Relaxed structures from a DFT study of the aqueous cleavage of the Si-Si bond of SiH2(SiH3)-SiH3 (a cluster model of silicon) by water (helped by F⁻); 3 further explicit waters

They can include metastable forms and fragments. Learned potentials proposed many of the starting structures.

The reactants' complex (1 F, 16 H, 4 O and 3 Si atoms, charge -1, singlet), relaxed in B3LYP-D4 in a continuum of water:
24
pbc="F F F"
Si 0.642 2.416 -1.829
Si -0.491 0.36 -1.825
Si 1.044 -1.414 -1.878
O 1.525 0.551 1.763
F -0.218 -1.323 2.066
O -0.456 -3.748 1.192
O -0.598 2.397 1.8
O -2.321 0.172 2.108
H 1.661 2.458 -0.749
H -0.296 3.555 -1.647
H 1.339 2.588 -3.132
H -1.361 0.244 -0.627
H -1.361 0.285 -3.033
H 1.794 -1.4 -3.162
H 2.021 -1.283 -0.764
H 0.357 -2.727 -1.748
H 1.953 0.437 0.902
H 0.891 -0.22 1.848
H -0.387 -3.705 0.228
H -0.355 -2.803 1.5
H 0.222 1.857 1.742
H -1.297 1.713 1.903
H -2.772 0.037 1.261
H -1.535 -0.448 2.081

The products' complex (1 F, 16 H, 4 O and 3 Si atoms, charge -1, singlet), relaxed in B3LYP-D4 in a continuum of water:
24
pbc="F F F"
Si 1.445 1.549 -0.709
Si 0.268 2.165 1.233
Si 0.511 -1.397 3.068
O -0.015 -2.282 -0.735
F -1.745 -0.403 -0.25
O -2.002 0.484 -2.675
O -1.046 1.216 1.528
O -0.194 -1.546 -3.458
H 1.872 0.125 -0.676
H 0.628 1.766 -1.932
H 2.666 2.395 -0.819
H 1.183 2.106 2.406
H -0.151 3.59 1.093
H 0.38 -0.322 4.08
H 1.212 -2.554 3.684
H 1.308 -0.912 1.917
H -0.666 -1.564 -0.495
H 0.834 -1.968 -0.39
H -1.527 1.328 -2.714
H -1.921 0.19 -1.724
H -0.83 -1.834 2.615
H -0.823 -0.805 -3.313
H -1.341 0.557 0.815
H -0.044 -1.884 -2.548

An intermediate (1 F, 16 H, 4 O and 3 Si atoms, charge -1, singlet), relaxed in B3LYP-D4 in a continuum of water:
24
pbc="F F F"
Si -2.394 -0.772 1.119
Si -1.518 1.346 1.648
Si 1.397 -1.512 1.562
O 0.885 2.168 -1.125
F 2.881 0.953 -1.632
O 1.291 -1.282 -2.154
O -0.73 0.547 -2.577
O 0.121 1.436 1.367
H -3.883 -0.697 1.155
H -1.993 -1.185 -0.252
H -1.971 -1.827 2.076
H -1.83 1.675 3.067
H -2.159 2.379 0.793
H 0.996 -2.398 0.379
H 1.048 -2.507 2.661
H 2.895 -1.783 1.5
H 2.025 1.511 -1.391
H 0.207 1.683 -1.669
H 1.967 -0.593 -1.983
H 1.161 -1.711 -1.287
H -0.1 -0.204 -2.445
H -1.536 0.285 -2.105
H 0.635 1.961 -0.185
H 0.605 0.527 1.478
